Relaxed crystal structures

CuHg2AlTe4 (Pmn21), relaxed in HSE06+D3:
{"group": "Pmn2_1", "cell": {"a": 8.68, "b": 7.566, "c": 7.213}, "sites": [["Cu", "2a", 0, 0.1586, 0], ["Hg", "4b", 0.2476, 0.3277, 0.4925], ["Al", "2a", 0, 0.8307, 0.5005], ["Te", "2a", 0, 0.1444, 0.6451], ["Te", "2a", 0, 0.8498, 0.1411], ["Te", "4b", 0.2457, 0.3204, 0.1073]]}

CuCd2AlTe4 (Pmn21), relaxed in HSE06+D3:
{"group": "Pmn2_1", "cell": {"a": 8.685, "b": 7.581, "c": 7.213}, "sites": [["Cu", "2a", 0, 0.1593, 0], ["Cd", "4b", 0.248, 0.3271, 0.4946], ["Al", "2a", 0, 0.8309, 0.5008], ["Te", "2a", 0, 0.1442, 0.6442], ["Te", "2a", 0, 0.8494, 0.1416], ["Te", "4b", 0.2467, 0.321, 0.1083]]}

CuHg2GaTe4 (Pmn21), relaxed in HSE06+D3:
{"group": "Pmn2_1", "cell": {"a": 8.671, "b": 7.584, "c": 7.206}, "sites": [["Cu", "2a", 0, 0.1589, 0], ["Hg", "4b", 0.2476, 0.3282, 0.4924], ["Ga", "2a", 0, 0.8317, 0.4996], ["Te", "2a", 0, 0.1453, 0.6448], ["Te", "2a", 0, 0.8503, 0.1388], ["Te", "4b", 0.2452, 0.3209, 0.1068]]}

CuHg2AlSe4 (Pmn21), relaxed in HSE06+D3:
{"group": "Pmn2_1", "cell": {"a": 8.112, "b": 7.094, "c": 6.756}, "sites": [["Cu", "2a", 0, 0.1567, 0], ["Hg", "4b", 0.247, 0.3253, 0.4895], ["Al", "2a", 0, 0.8305, 0.4996], ["Se", "2a", 0, 0.1358, 0.6438], ["Se", "2a", 0, 0.85, 0.1486], ["Se", "4b", 0.2504, 0.3185, 0.1015]]}

AgHg2AlTe4 (Pmn21), relaxed in HSE06+D3:
{"group": "Pmn2_1", "cell": {"a": 8.921, "b": 7.642, "c": 7.34}, "sites": [["Ag", "2a", 0, 0.1555, 0], ["Hg", "4b", 0.2467, 0.3287, 0.4947], ["Al", "2a", 0, 0.8248, 0.5024], ["Te", "2a", 0, 0.1429, 0.6259], ["Te", "2a", 0, 0.826, 0.149], ["Te", "4b", 0.2566, 0.3244, 0.1156]]}

AgCd2AlSe4 (Pmn21), relaxed in HSE06+D3:
{"group": "Pmn2_1", "cell": {"a": 8.413, "b": 7.121, "c": 6.861}, "sites": [["Ag", "2a", 0, 0.1559, 0], ["Cd", "4b", 0.247, 0.3267, 0.4957], ["Al", "2a", 0, 0.8237, 0.5013], ["Se", "2a", 0, 0.1374, 0.6179], ["Se", "2a", 0, 0.8185, 0.1558], ["Se", "4b", 0.2646, 0.3231, 0.1143]]}

CuCd2AlS4 (Pmn21), relaxed in HSE06+D3:
{"group": "Pmn2_1", "cell": {"a": 7.742, "b": 6.768, "c": 6.419}, "sites": [["Cu", "2a", 0, 0.1591, 0], ["Cd", "4b", 0.2478, 0.3237, 0.4932], ["Al", "2a", 0, 0.8312, 0.4997], ["S", "2a", 0, 0.1332, 0.6412], ["S", "2a", 0, 0.8499, 0.1516], ["S", "4b", 0.2548, 0.3191, 0.1021]]}
